Relaxed structures from a DFT study of the gas-phase ligand exchange AlH(CH3)2 + SiH2Cl2 → AlH2(CH3) + SiHCl2CH3

They can include metastable forms and fragments. Learned potentials proposed many of the starting structures.

A free molecule (1 C, 2 Cl, 4 H and 1 Si atoms, singlet), relaxed in ωB97X-D3(BJ):
8
pbc="F F F"
C 0.296 -0.533 -0.83
H 0.279 0.078 -1.746
H 1.3 -0.968 -0.711
H -0.431 -1.352 -0.941
Si -0.128 0.504 0.637
H 0.803 1.628 0.857
Cl -0.114 -0.65 2.327
Cl -2.004 1.292 0.408

The products' complex (1 Al, 2 C, 2 Cl, 9 H and 1 Si atoms, singlet), relaxed in ωB97X-D3(BJ):
15
pbc="F F F"
Al 0.671 1.013 0.826
C 1.914 2.41 0.265
H 1.671 2.807 -0.734
H 2.957 2.051 0.242
H 1.886 3.262 0.968
C -1.538 -1.946 0.392
H -1.445 -1.233 1.223
H -2.59 -2.26 0.302
H -0.925 -2.833 0.607
H 1.003 0.043 2.047
Cl 1.028 -0.648 -1.044
Si -0.998 -1.19 -1.196
H -1.72 -0.01 -1.686
H -0.886 1.137 0.464
Cl -1.028 -2.603 -2.674
